Relaxed structures: Fm-3m NaCl(110) on Fd-3m La2Zr2O7(110)

4 cells of NaCl(110) on 1 of La2Zr2O7(110), with [1-10] along [1-10]; the film is strained by −2.9% and −2.9% in the plane and +2.5% along its normal. The learned potential PET-MAD placed the film on the substrate, for up to three pairs of terminations. DFT then relaxed up to 6 Å on each side of the interface, with the rest of the substrate held and the rest of the film rigid, and the same atoms of each slab alone.

The interface (40 Cl, 20 La, 40 Na, 70 O and 20 Zr atoms), relaxed in r2SCAN+rVV10:
190
Lattice="7.6252 0 0 0 10.7837 0 0 0 53.76" pbc="T T F"
O 1.7 8.136 7.056
O 5.925 8.134 7.062
La 3.809 9.623 7.285
Zr 0 9.255 7.382
O 1.493 0.008 7.609
O 6.132 0.007 7.608
O 3.814 0.68 8.93
O 3.813 5.228 9.14
La 1.927 6.744 9.062
La 5.697 6.744 9.057
O 3.81 8.34 9.096
Zr 1.81 1.202 9.225
Zr 5.815 1.199 9.225
O 0 2.134 9.151
O 0 5.549 9.209
O 0.003 8.571 9.215
O 2.254 2.711 10.602
O 5.368 2.712 10.598
O 1.597 10.747 10.748
O 6.027 10.748 10.749
Zr 3.811 4.118 10.908
La 7.624 4.053 10.903
La 3.812 9.314 11.138
Zr 0 9.361 11.128
O 2.242 5.39 11.412
O 5.381 5.387 11.417
O 1.597 8.108 11.39
O 6.028 8.105 11.386
O 3.813 0 12.947
La 1.906 1.348 12.947
La 5.719 1.348 12.947
O 0 2.696 12.947
O 3.813 3.158 12.947
O 0 5.854 12.947
Zr 1.906 6.74 12.947
Zr 5.719 6.74 12.947
O 3.813 7.626 12.947
O 0 10.322 12.947
O 2.233 5.392 14.527
O 5.392 5.392 14.527
O 1.579 8.088 14.527
O 6.046 8.088 14.527
La 0 4.044 14.854
Zr 3.813 4.044 14.854
Zr 0 9.436 14.854
La 3.813 9.436 14.854
O 1.579 0 15.18
O 6.046 0 15.18
O 2.233 2.696 15.18
O 5.392 2.696 15.18
O 3.813 0.462 16.76
Zr 1.906 1.348 16.76
Zr 5.719 1.348 16.76
O 0 2.234 16.76
O 3.813 4.93 16.76
O 0 5.392 16.76
La 1.906 6.74 16.76
La 5.719 6.74 16.76
O 3.813 8.088 16.76
O 0 8.55 16.76
O 1.579 0 18.34
O 6.046 0 18.34
O 2.233 2.696 18.34
O 5.392 2.696 18.34
La 0 4.044 18.666
Zr 3.813 4.044 18.666
Zr 0 9.436 18.666
La 3.813 9.436 18.666
O 2.233 5.392 18.993
O 5.392 5.392 18.993
O 1.579 8.088 18.993
O 6.046 8.088 18.993
O 3.813 0 20.573
La 1.906 1.348 20.573
La 5.719 1.348 20.573
O 0 2.696 20.573
O 3.813 3.158 20.573
O 0 5.854 20.573
Zr 1.906 6.74 20.573
Zr 5.719 6.74 20.573
O 3.813 7.626 20.573
O 0 10.322 20.573
O 2.254 5.408 22.115
O 5.386 5.395 22.113
O 1.588 8.108 22.143
O 6.051 8.107 22.127
La 3.832 9.281 22.369
Zr 0.002 9.375 22.433
Zr 3.822 4.124 22.604
La 7.61 4.091 22.584
O 1.637 10.761 22.801
O 5.984 10.751 22.801
O 2.21 2.745 22.86
O 5.392 2.718 22.877
Zr 5.798 1.246 24.304
Zr 1.801 1.296 24.27
O 0.014 5.556 24.311
O 7.613 8.612 24.346
O 7.605 2.186 24.424
O 3.822 5.207 24.374
La 1.949 6.736 24.444
O 3.855 8.335 24.438
La 5.717 6.731 24.524
O 3.794 0.968 24.763
O 1.494 0.061 25.881
O 6.127 10.758 25.875
Zr 7.585 9.294 26.216
La 3.597 9.732 26.237
O 1.752 8.121 26.448
O 6.12 7.959 26.603
Cl 1.065 4.493 28.435
Na 0.958 1.857 28.498
Cl 4.892 4.589 28.461
Na 1.184 7.146 28.476
Na 5.182 7.243 28.55
Na 4.88 2.006 28.767
Cl 0.788 9.968 28.775
Cl 4.705 10.093 28.866
Na 2.954 4.611 30.439
Na 6.806 4.604 30.468
Cl 3.019 7.307 30.511
Cl 2.871 1.899 30.56
Cl 6.767 1.903 30.624
Cl 6.853 7.29 30.62
Na 2.808 9.978 30.719
Na 6.669 9.979 30.771
Na 1.029 1.942 32.64
Na 4.819 1.932 32.622
Cl 1.052 4.612 32.586
Cl 4.848 4.601 32.57
Na 1.083 7.284 32.614
Na 4.865 7.278 32.598
Cl 0.999 10.004 32.683
Cl 4.792 10.001 32.671
Cl 2.932 1.915 34.639
Cl 6.745 1.915 34.639
Na 2.932 4.611 34.639
Na 6.745 4.611 34.639
Cl 2.932 7.307 34.639
Cl 6.745 7.307 34.639
Na 2.932 10.003 34.639
Na 6.745 10.003 34.639
Na 1.026 1.915 36.651
Na 4.838 1.915 36.651
Cl 1.026 4.611 36.651
Cl 4.838 4.611 36.651
Na 1.026 7.307 36.651
Na 4.838 7.307 36.651
Cl 1.026 10.003 36.651
Cl 4.838 10.003 36.651
Cl 2.932 1.915 38.663
Cl 6.745 1.915 38.663
Na 2.932 4.611 38.663
Na 6.745 4.611 38.663
Cl 2.932 7.307 38.663
Cl 6.745 7.307 38.663
Na 2.932 10.003 38.663
Na 6.745 10.003 38.663
Na 1.026 1.915 40.675
Na 4.838 1.915 40.675
Cl 1.026 4.611 40.675
Cl 4.838 4.611 40.675
Na 1.026 7.307 40.675
Na 4.838 7.307 40.675
Cl 1.026 10.003 40.675
Cl 4.838 10.003 40.675
Cl 2.934 1.913 42.707
Cl 6.747 1.913 42.707
Na 2.929 4.61 42.652
Na 6.742 4.61 42.652
Cl 2.934 7.305 42.707
Cl 6.747 7.305 42.707
Na 2.929 10.002 42.652
Na 6.742 10.002 42.652
Cl 1.024 4.608 44.661
Cl 4.836 4.608 44.661
Cl 1.024 10 44.661
Cl 4.836 10 44.661
Na 1.031 1.913 44.771
Na 4.844 1.913 44.771
Na 1.031 7.305 44.771
Na 4.844 7.305 44.771
Na 2.926 4.609 46.538
Na 6.739 4.609 46.538
Na 2.926 10.001 46.538
Na 6.739 10.001 46.538
Cl 2.937 1.911 46.75
Cl 6.75 1.911 46.75
Cl 2.937 7.303 46.75
Cl 6.75 7.303 46.75

The strained slab of Fm-3m NaCl(110) alone (40 Cl and 40 Na atoms), relaxed in r2SCAN+rVV10:
80
Lattice="7.6252 0 0 0 10.7837 0 0 0 32" pbc="T T F"
Cl 1.058 4.679 6.908
Cl 4.87 4.679 6.908
Cl 1.058 10.071 6.908
Cl 4.87 10.071 6.908
Na 1.051 1.985 7.117
Na 4.864 1.985 7.117
Na 1.051 7.377 7.117
Na 4.864 7.377 7.117
Na 2.963 4.681 8.886
Na 6.775 4.681 8.886
Na 2.963 10.073 8.886
Na 6.775 10.073 8.886
Cl 2.96 1.984 8.996
Cl 6.772 1.984 8.996
Cl 2.96 7.376 8.996
Cl 6.772 7.376 8.996
Na 1.054 1.987 11.003
Na 4.867 1.987 11.003
Cl 1.056 4.681 10.952
Cl 4.868 4.681 10.952
Na 1.054 7.379 11.003
Na 4.867 7.379 11.003
Cl 1.056 10.073 10.952
Cl 4.868 10.073 10.952
Cl 2.962 1.987 12.982
Cl 6.774 1.987 12.982
Na 2.962 4.683 12.982
Na 6.774 4.683 12.982
Cl 2.962 7.379 12.982
Cl 6.774 7.379 12.982
Na 2.962 10.075 12.982
Na 6.774 10.075 12.982
Na 1.055 1.987 14.993
Na 4.868 1.987 14.993
Cl 1.055 4.683 14.993
Cl 4.868 4.683 14.993
Na 1.055 7.379 14.993
Na 4.868 7.379 14.993
Cl 1.055 10.075 14.993
Cl 4.868 10.075 14.993
Cl 2.962 1.987 17.005
Cl 6.774 1.987 17.005
Na 2.962 4.683 17.005
Na 6.774 4.683 17.005
Cl 2.962 7.379 17.005
Cl 6.774 7.379 17.005
Na 2.962 10.075 17.005
Na 6.774 10.075 17.005
Na 1.055 1.987 19.017
Na 4.868 1.987 19.017
Cl 1.055 4.683 19.017
Cl 4.868 4.683 19.017
Na 1.055 7.379 19.017
Na 4.868 7.379 19.017
Cl 1.055 10.075 19.017
Cl 4.868 10.075 19.017
Cl 2.964 1.986 21.049
Cl 6.776 1.986 21.049
Na 2.959 4.683 20.994
Na 6.772 4.683 20.994
Cl 2.964 7.378 21.049
Cl 6.776 7.378 21.049
Na 2.959 10.075 20.994
Na 6.772 10.075 20.994
Cl 1.053 4.681 23.003
Cl 4.866 4.681 23.003
Cl 1.053 10.073 23.003
Cl 4.866 10.073 23.003
Na 1.061 1.985 23.113
Na 4.874 1.985 23.113
Na 1.061 7.377 23.113
Na 4.874 7.377 23.113
Na 2.956 4.682 24.881
Na 6.769 4.682 24.881
Na 2.956 10.074 24.881
Na 6.769 10.074 24.881
Cl 2.967 1.984 25.092
Cl 6.78 1.984 25.092
Cl 2.967 7.376 25.092
Cl 6.78 7.376 25.092
